Relaxed point defects in Li2TaNbO6 (R3)

Each is one defect in a periodic cell, named by the atoms that it adds and removes. Nearby atoms may have rearranged, and its site needn't be the most stable one. Unless it was free, the lattice is the bulk crystal's, which may come from another functional.

Zr in place of one Ta atom (Li16Nb8O48Ta7Zr, charge +1), loosely relaxed in r2SCAN:
80
Lattice="-5.1363 -8.8963 0 -10.2726 0 0 -5.1363 -2.9654 -9.2268" pbc="T T T"
Li -5.169 -2.955 -9.153
Li -12.89 -7.462 -9.067
Ta -12.885 -10.417 -8.559
Zr -10.097 -6.126 -8.555
Ta -17.975 -10.365 -8.535
Ta -15.414 -5.937 -8.538
O -11.534 -4.638 -8.318
O -8.805 -2.92 -7.682
O -16.327 -10.636 -7.599
O -11.249 -10.618 -7.604
O -13.546 -8.922 -7.608
O -8.36 -8.823 -7.637
O -11.292 -7.424 -7.593
O -16.385 -7.292 -7.63
O -13.784 -6.185 -7.602
O -5.791 -4.415 -7.607
O -13.863 -2.79 -7.631
O -8.444 -6.048 -7.507
Li -15.415 -8.832 -6.985
Li -12.975 -4.477 -6.967
Li -10.274 -8.971 -6.905
Li -7.663 -4.402 -6.902
Nb -12.779 -7.443 -6.232
Nb -7.692 -7.369 -6.209
Nb -5.136 -2.966 -6.223
Nb -10.169 -2.832 -6.151
O -11.885 -3.24 -5.419
O -9.623 -10.325 -5.299
O -16.934 -8.812 -5.339
O -14.504 -7.638 -5.317
O -9.345 -7.625 -5.292
O -12.137 -5.893 -5.323
O -14.378 -4.315 -5.332
O -9.268 -4.309 -5.32
O -6.816 -3.181 -5.302
O -14.624 -10.309 -5.218
O -11.837 -8.79 -5.247
O -6.992 -5.897 -5.205
Li -15.341 -5.912 -4.627
Li -10.245 -5.935 -4.555
Li -12.842 -1.523 -4.615
Li -7.599 -1.495 -4.592
Ta -15.489 -8.808 -3.975
Ta -12.814 -4.477 -3.963
Ta -10.26 -8.894 -3.905
Ta -7.681 -4.444 -3.904
O -3.16 -2.904 -3.096
O -8.592 -9.09 -3.022
O -13.78 -8.969 -3.007
O -10.912 -7.352 -3.017
O -5.86 -7.326 -3.011
O -13.843 -5.785 -3.048
O -8.687 -5.776 -3.006
O -11.169 -4.648 -3.017
O -6.052 -4.576 -2.956
O -11.209 -1.332 -3.042
O -6.125 -1.337 -2.958
O -8.319 -2.897 -2.933
Li -5.016 -2.934 -2.425
Li -7.762 -7.422 -2.311
Li -12.796 -7.325 -2.333
Li -10.277 -2.973 -2.306
Nb -7.846 -1.281 -1.719
Nb -5.168 -5.964 -1.613
Nb -10.256 -5.91 -1.606
Nb -2.531 -1.493 -1.632
O -12.213 -8.708 -0.78
O -4.394 -4.419 -0.786
O -4.19 -1.714 -0.77
O -7.033 -8.842 -0.693
O -14.436 -7.254 -0.662
O -9.274 -7.3 -0.714
O -11.918 -6.113 -0.682
O -6.823 -6.132 -0.656
O -9.572 -4.379 -0.693
O -11.805 -2.858 -0.716
O -9.401 -1.636 -0.687
O -6.789 -2.485 -0.305
Li -5.177 -0.07 -0.109
Li -12.718 -4.49 -0.012

Zr in place of one Ta atom (Li16Nb8O48Ta7Zr, charge +3), loosely relaxed in r2SCAN:
80
Lattice="-5.1363 -8.8963 0 -10.2726 0 0 -5.1363 -2.9654 -9.2268" pbc="T T T"
Li -15.413 -11.762 -9.179
Li -7.781 -7.523 -9.191
Li -5.115 -2.968 -9.123
O -12.425 -6.627 -8.654
Ta -15.552 -5.995 -8.691
Zr -10.08 -5.732 -8.612
Ta -17.94 -10.401 -8.504
Ta -12.786 -10.343 -8.504
O -13.474 -6.046 -7.791
O -16.289 -10.555 -7.6
O -11.139 -10.598 -7.588
O -8.318 -8.837 -7.611
O -16.274 -7.294 -7.553
O -8.457 -6.097 -7.552
O -5.671 -4.465 -7.609
O -13.787 -2.815 -7.552
O -8.655 -2.783 -7.574
O -13.347 -8.77 -7.536
O -10.949 -4.325 -7.53
Li -15.418 -8.954 -6.974
Li -7.626 -4.406 -6.905
Li -10.041 -9.171 -6.787
Li -12.742 -4.365 -6.845
Nb -7.721 -7.379 -6.213
Nb -10.245 -2.979 -6.209
Nb -5.099 -3.046 -6.211
Nb -12.952 -7.499 -6.038
O -12.136 -5.919 -5.371
O -9.627 -10.353 -5.255
O -14.727 -10.261 -5.292
O -16.997 -8.797 -5.263
O -9.405 -7.651 -5.338
O -14.371 -4.368 -5.277
O -11.919 -3.168 -5.251
O -6.781 -3.206 -5.316
O -11.855 -8.781 -5.219
O -14.588 -7.519 -5.236
O -7.012 -5.909 -5.218
O -9.256 -4.308 -5.245
Li -7.718 -1.565 -4.685
Li -12.881 -1.547 -4.701
Li -10.282 -5.942 -4.58
Li -5.158 -5.902 -4.468
Ta -15.549 -8.934 -3.961
Ta -10.249 -8.949 -3.882
Ta -7.682 -4.459 -3.942
Ta -12.809 -4.446 -3.918
O -8.56 -9.071 -3
O -13.767 -8.997 -3.034
O -10.892 -7.387 -2.985
O -5.797 -7.403 -2.98
O -13.832 -5.786 -2.98
O -11.163 -4.701 -3.026
O -8.307 -2.902 -2.98
O -3.201 -2.943 -2.98
O -8.637 -5.728 -2.885
O -6.072 -4.637 -2.919
O -11.217 -1.407 -2.937
O -6.097 -1.357 -2.916
Li -10.215 -3.079 -2.463
Li -5.091 -3.004 -2.516
Li -7.662 -7.356 -2.302
Li -12.815 -7.339 -2.299
Nb -7.869 -1.271 -1.744
Nb -10.307 -5.993 -1.598
Nb -5.074 -5.987 -1.582
Nb -2.54 -1.418 -1.648
Li -7.786 -4.635 -1.119
O -4.26 -1.559 -0.755
O -12.157 -8.819 -0.685
O -6.791 -6.213 -0.713
O -11.963 -6.128 -0.682
O -9.632 -4.361 -0.739
O -9.385 -1.668 -0.702
O -7.026 -8.878 -0.617
O -14.385 -7.322 -0.641
O -9.258 -7.232 -0.601
O -4.548 -4.455 -0.561
O -11.924 -2.871 -0.618
O -6.844 -2.807 -0.547

Zr in place of one Ta atom (Li16Nb8O48Ta7Zr, charge +2, atomic moments summing to 0.9 μB), loosely relaxed in r2SCAN:
80
Lattice="-5.1363 -8.8963 0 -10.2726 0 0 -5.1363 -2.9654 -9.2268" pbc="T T T"
Li -12.926 -7.543 -9.055
Li -5.166 -2.956 -9.141
Zr -10.016 -6.206 -8.591
Ta -17.977 -10.372 -8.53
Ta -12.873 -10.417 -8.546
Ta -15.417 -5.922 -8.531
O -11.728 -4.831 -8.456
O -8.801 -2.905 -7.665
O -16.321 -10.681 -7.612
O -11.235 -10.602 -7.592
O -13.531 -8.909 -7.608
O -8.356 -8.821 -7.645
O -11.296 -7.373 -7.599
O -16.385 -7.288 -7.627
O -13.782 -6.162 -7.594
O -5.794 -4.403 -7.607
O -13.864 -2.798 -7.624
O -8.437 -6.04 -7.489
Li -15.409 -8.834 -7.016
Li -10.272 -8.952 -6.896
Li -13.06 -4.442 -6.874
Li -7.665 -4.385 -6.896
Nb -12.793 -7.431 -6.217
Nb -7.688 -7.352 -6.202
Nb -5.141 -2.95 -6.22
Nb -10.164 -2.822 -6.132
O -11.89 -3.238 -5.417
O -9.627 -10.32 -5.283
O -16.952 -8.828 -5.345
O -11.836 -8.779 -5.25
O -14.52 -7.626 -5.326
O -9.342 -7.63 -5.291
O -12.141 -5.875 -5.326
O -14.384 -4.298 -5.319
O -9.268 -4.303 -5.317
O -6.819 -3.187 -5.3
O -14.623 -10.291 -5.202
O -6.988 -5.897 -5.19
Li -7.589 -1.502 -4.654
Li -15.335 -5.902 -4.643
Li -10.243 -5.926 -4.57
Li -12.867 -1.53 -4.615
Ta -15.54 -8.808 -4
Ta -12.812 -4.465 -3.956
Ta -10.266 -8.881 -3.902
Ta -7.679 -4.428 -3.891
O -13.849 -5.784 -3.063
O -3.163 -2.894 -3.077
O -8.61 -9.092 -2.996
O -13.793 -8.901 -3.025
O -10.913 -7.345 -3.013
O -5.876 -7.322 -3.018
O -8.691 -5.77 -3.009
O -11.173 -4.637 -3.005
O -11.218 -1.312 -3.014
O -6.149 -1.327 -2.952
O -6.063 -4.561 -2.918
O -8.335 -2.876 -2.948
Li -5.035 -2.924 -2.491
Li -7.773 -7.414 -2.306
Li -12.777 -7.27 -2.322
Li -10.289 -2.972 -2.304
Nb -7.904 -1.213 -1.802
Nb -5.164 -5.995 -1.635
Nb -10.241 -5.893 -1.617
Nb -2.555 -1.49 -1.614
O -4.317 -4.467 -0.785
O -12.181 -8.766 -0.745
O -7.039 -8.849 -0.677
O -14.418 -7.283 -0.68
O -9.238 -7.27 -0.716
O -11.904 -6.156 -0.687
O -9.581 -4.371 -0.683
O -11.816 -2.845 -0.701
O -4.235 -1.705 -0.718
O -9.379 -1.645 -0.687
O -6.792 -6.135 -0.644
O -6.798 -2.583 -0.377
Li -10.258 -8.857 -0.192
Li -12.656 -4.532 -0.03

Zr in place of one Ta atom (Li38Nb19O114Ta18Zr, charge -1), loosely relaxed in r2SCAN:
190
Lattice="7.7044 10.379 4.6134 12.8407 -1.4827 -4.6134 -5.1363 11.8617 -4.6134" pbc="T T T"
Li 7.707 10.379 -9.189
O 9.362 7.229 -7.629
O 7.04 8.942 -7.627
O 4.146 10.519 -7.631
O 9.281 10.522 -7.626
O 6.79 11.674 -7.624
O 9.604 13.391 -7.632
Li 5.137 8.896 -6.948
Li 10.274 8.899 -6.948
Li 7.703 13.346 -6.948
Nb 10.272 5.931 -6.233
Nb 2.568 10.38 -6.233
Nb 7.705 10.379 -6.226
Nb 10.274 14.827 -6.233
O 11.167 1.301 -5.282
O 11.267 4.586 -5.307
O 8.601 5.732 -5.317
O 5.802 7.474 -5.312
O 10.94 7.476 -5.317
O 3.573 9.028 -5.317
O 8.706 9.029 -5.311
O 0.906 10.187 -5.308
O 6.034 10.184 -5.312
O 11.171 10.181 -5.314
O -1.886 11.917 -5.279
O 3.233 11.924 -5.315
O 8.373 11.921 -5.311
O 6.141 13.479 -5.312
O 11.278 13.478 -5.316
O 8.599 14.63 -5.319
O 10.939 16.36 -5.307
O 13.832 17.915 -5.28
Li 10.269 2.969 -4.581
Li 2.57 7.414 -4.59
Li 7.703 7.411 -4.59
Li 12.84 7.414 -4.59
Li 0.006 11.863 -4.581
Li 5.135 11.865 -4.59
Li 10.277 11.861 -4.59
Li 7.705 16.309 -4.59
Li 12.84 16.304 -4.58
Ta 10.272 0.002 -3.932
Ta 7.703 4.449 -3.935
Ta 12.845 4.432 -3.948
Ta -0.017 8.9 -3.947
Ta 5.134 8.901 -3.932
Ta 10.269 8.893 -3.932
Ta -2.567 13.344 -3.932
Ta 2.568 13.346 -3.935
Ta 7.709 13.345 -3.932
Ta 12.841 13.344 -3.935
Ta 10.284 17.806 -3.947
Ta 15.407 17.792 -3.932
O 9.601 1.525 -3.01
O 6.713 3.106 -3.019
O 11.845 3.107 -3.015
O 4.226 4.261 -3.018
O 9.36 4.259 -3.019
O 14.498 4.259 -3.019
O 1.906 5.977 -3.022
O 7.035 5.974 -3.028
O 12.18 5.974 -3.025
O 9.281 7.539 -3.037
O -0.994 7.555 -3.02
O 4.144 7.558 -3.02
O 14.415 7.559 -3.022
O 1.651 8.706 -3.023
O 6.789 8.705 -3.021
O 11.926 8.708 -3.018
O -0.664 10.429 -3.015
O 4.456 10.434 -3.037
O 9.611 10.426 -3.024
O 14.743 10.427 -3.02
O 1.574 12.005 -3.021
O 6.71 12.008 -3.023
O 11.853 12.002 -3.028
O -0.913 13.164 -3.007
O 4.223 13.163 -3.026
O 9.375 13.166 -3.035
O 14.497 13.159 -3.017
O 1.9 14.874 -3.019
O 7.041 14.872 -3.021
O 12.177 14.875 -3.021
O 14.424 16.449 -3.009
O 4.143 16.451 -3.02
O 9.281 16.457 -3.024
O 6.79 17.602 -3.019
O 11.93 17.602 -3.013
O 9.607 19.324 -3.02
Li 7.702 1.483 -2.334
Li 0.008 5.939 -2.329
Li 5.137 5.933 -2.334
Li 10.278 5.927 -2.338
Li 15.399 5.934 -2.328
Li 2.562 10.379 -2.338
Li 7.706 10.38 -2.323
Li 12.84 10.38 -2.334
Li 0.002 14.831 -2.334
Li 5.138 14.828 -2.334
Li 10.276 14.835 -2.338
Li 15.412 14.826 -2.334
Li 7.708 19.267 -2.328
Nb -0.021 2.936 -1.629
Nb 5.134 2.965 -1.617
Nb 10.272 2.966 -1.613
Nb 2.562 7.419 -1.621
Nb 7.71 7.415 -1.614
Nb 12.839 7.406 -1.621
Nb 18.014 7.41 -1.628
Nb 0.001 11.863 -1.613
Nb 5.134 11.856 -1.614
Nb 10.269 11.867 -1.614
Nb 15.411 11.861 -1.617
Nb 2.568 16.313 -1.617
Nb 7.713 16.312 -1.621
Nb 12.841 16.309 -1.613
Nb 5.122 20.792 -1.629
O 0.999 1.617 -0.685
O 6.137 1.616 -0.7
O 3.466 2.766 -0.698
O 8.598 2.773 -0.7
O 0.652 4.518 -0.707
O 5.799 4.504 -0.7
O 10.938 4.505 -0.696
O 3.566 6.065 -0.705
O 8.707 6.055 -0.702
O 13.839 6.059 -0.701
O 0.896 7.223 -0.703
O 6.035 7.21 -0.7
O 11.17 7.213 -0.7
O 16.305 7.2 -0.708
O 8.422 8.928 -0.746
O 3.231 8.959 -0.698
O 13.509 8.951 -0.704
O 18.644 8.952 -0.684
O 1.001 10.515 -0.696
O 6.09 10.485 -0.747
O 11.282 10.517 -0.699
O 16.413 10.514 -0.696
O 3.457 11.67 -0.703
O 8.603 11.723 -0.749
O 13.745 11.664 -0.701
O 0.672 13.406 -0.698
O 5.796 13.408 -0.699
O 10.948 13.41 -0.702
O 16.077 13.403 -0.699
O 3.57 14.967 -0.7
O 8.711 14.962 -0.697
O 13.843 14.956 -0.699
O 0.898 16.115 -0.701
O 6.037 16.117 -0.705
O 11.173 16.114 -0.698
O 3.233 17.854 -0.696
O 8.378 17.851 -0.701
O 6.155 19.416 -0.706
O 3.469 20.563 -0.687
Li 2.556 4.446 0.012
Li 7.699 4.449 0.025
Li 5.136 8.881 0.034
Li 10.285 8.905 0.029
Li 15.417 8.886 0.013
Li 2.573 13.349 0.025
Li 7.687 13.345 0.031
Li 12.844 13.339 0.025
Li 5.142 17.804 0.013
Ta 5.125 5.938 0.679
Ta 10.267 5.938 0.682
Ta 2.575 10.381 0.682
Zr 7.705 10.379 0.687
Ta 12.839 10.367 0.679
Ta 5.148 14.834 0.679
Ta 10.269 14.82 0.681
O 4.14 4.583 1.587
O 6.781 5.74 1.597
O 4.436 7.443 1.6
O 9.601 7.451 1.606
O 6.652 8.95 1.628
O 11.881 9.017 1.6
O 4.218 10.201 1.607
O 9.468 10.184 1.629
O 14.503 10.192 1.589
O 12.183 11.901 1.594
O 6.994 12.007 1.624
O 4.147 13.498 1.594
O 9.294 13.486 1.608
O 6.794 14.679 1.602
O 4.467 16.363 1.587
Li 7.697 7.405 2.287
Li 5.135 11.877 2.276
Li 10.286 11.859 2.286
